Relaxed structures: P4/nmm Bi2OS2(001) on Fm-3m MgSe(100)

1 cell of Bi2OS2(001) on 1 of MgSe(100), with [010] along [011]; the film is strained by −2.4% and −2.4% in the plane and +2.4% along its normal. The learned potential PET-MAD placed the film on the substrate, for up to three pairs of terminations. DFT then relaxed up to 6 Å on each side of the interface, with the rest of the substrate held and the rest of the film rigid, and the same atoms of each slab alone.

The interface (8 Bi, 7 Mg, 4 O, 8 S and 7 Se atoms), relaxed in r2SCAN+rVV10:
34
Lattice="3.8544 0 0 0 3.8544 0 0 0 60.48" pbc="T T F"
Se 1.933 1.92 7.87
Mg 0.005 3.851 8.083
Mg 1.928 1.928 10.607
Se 3.853 3.852 10.713
Mg 0 0 13.401
Se 1.927 1.927 13.401
Se 0 0 16.127
Mg 1.927 1.927 16.127
Mg 0 0 18.852
Se 1.927 1.927 18.852
Se 0 0.001 21.576
Mg 1.928 1.928 21.584
Mg 3.854 0 24.288
Se 1.927 1.927 24.301
S 3.848 0.002 26.986
Bi 1.915 1.93 27.518
S 1.9 1.931 30.044
Bi 3.827 0.004 31.461
O 1.899 0.005 32.749
O 3.826 1.931 32.747
Bi 1.9 1.931 34.036
S 3.825 0.004 35.44
Bi 3.828 0.003 37.954
S 1.903 1.929 38.426
S 3.83 0.002 41.318
Bi 1.901 1.93 41.79
S 1.899 1.93 44.305
Bi 3.827 0.004 45.709
O 1.899 0.005 46.997
O 3.826 1.931 46.995
Bi 1.9 1.931 48.283
S 3.82 0 49.674
Bi 3.823 0.012 52.174
S 1.903 1.939 52.646

The strained slab of P4/nmm Bi2OS2(001) alone (8 Bi, 4 O and 8 S atoms), relaxed in r2SCAN+rVV10:
20
Lattice="3.8544 0 0 0 3.8544 0 0 0 40.32" pbc="T T F"
S 3.824 0.005 7.348
Bi 1.895 1.932 7.857
S 1.893 1.931 10.353
Bi 3.821 0.003 11.75
O 1.893 0.003 13.038
O 3.82 1.93 13.036
Bi 1.894 1.93 14.325
S 3.82 0.003 15.729
Bi 3.822 0.002 18.243
S 1.897 1.928 18.715
S 3.824 0.001 21.607
Bi 1.895 1.929 22.079
S 1.893 1.929 24.593
Bi 3.821 0.003 25.997
O 1.893 0.003 27.286
O 3.82 1.93 27.283
Bi 1.894 1.93 28.572
S 3.815 3.853 29.962
Bi 3.817 0.011 32.462
S 1.897 1.938 32.935
